Relaxed structures: Fm-3m NaI(100) on Fm-3m LuN(100)

1 cell of NaI(100) on 2 of LuN(100), with [01-1] along [001]; the film is strained by +4.5% and +4.5% in the plane and −1.8% along its normal. The learned potential PET-MAD placed the film on the substrate, for up to three pairs of terminations. DFT then relaxed up to 6 Å on each side of the interface, with the rest of the substrate held and the rest of the film rigid, and the same atoms of each slab alone.

The interface (6 I, 20 Lu, 20 N and 6 Na atoms), relaxed in r2SCAN+rVV10:
52
Lattice="3.3346 3.3346 0 -3.3346 3.3346 0 0 0 53.76" pbc="T T F"
N 0.001 0.001 6.856
Lu -1.666 1.668 6.856
N 0.001 3.335 6.856
Lu -1.666 5.002 6.856
N -1.667 1.67 9.137
N 1.667 1.67 9.137
Lu -3.333 3.334 9.156
Lu 0.001 3.334 9.156
N 0 0 11.497
Lu -1.667 1.667 11.497
Lu 1.667 1.667 11.497
N 0 3.335 11.497
Lu 0 0 13.855
N -1.667 1.667 13.855
N 1.667 1.667 13.855
Lu 0 3.335 13.855
N 0 0 16.213
Lu -1.667 1.667 16.213
Lu 1.667 1.667 16.213
N 0 3.335 16.213
Lu 0 0 18.571
N -1.667 1.667 18.571
N 1.667 1.667 18.571
Lu 0 3.335 18.571
N 0 0 20.929
Lu -1.667 1.667 20.929
Lu 1.667 1.667 20.929
N 0 3.335 20.929
Lu 0 0 23.286
N -1.667 1.667 23.286
N 1.667 1.667 23.286
Lu 0 3.335 23.286
Lu -1.67 1.671 25.637
Lu 1.664 1.672 25.64
N -3.331 3.335 25.646
N -0.007 3.341 25.651
N 1.652 1.696 27.944
Lu -0.009 3.344 27.904
N 1.68 4.982 27.879
Lu -0.005 0.007 27.972
Na 1.077 2.53 31.245
I -2.454 2.728 31.251
Na -2.558 2.838 34.383
I 0.787 2.828 34.365
I -2.552 2.838 37.52
Na 0.783 2.838 37.52
Na -2.552 2.838 40.654
I 0.783 2.838 40.654
I -2.55 2.839 43.762
Na 0.801 2.848 43.819
Na -2.542 2.842 46.821
I 0.791 2.838 46.971

The strained slab of Fm-3m NaI(100) alone (6 I and 6 Na atoms), relaxed in r2SCAN+rVV10:
12
Lattice="3.3346 3.3346 0 -3.3346 3.3346 0 0 0 28.8" pbc="T T F"
I -2.571 2.848 6.516
Na 0.764 2.848 6.666
Na -2.575 2.848 9.67
I 0.759 2.849 9.726
I -2.579 2.847 12.833
Na 0.756 2.847 12.833
Na -2.579 2.847 15.967
I 0.756 2.847 15.967
I -2.577 2.848 19.075
Na 0.774 2.857 19.132
Na -2.569 2.851 22.134
I 0.764 2.847 22.284
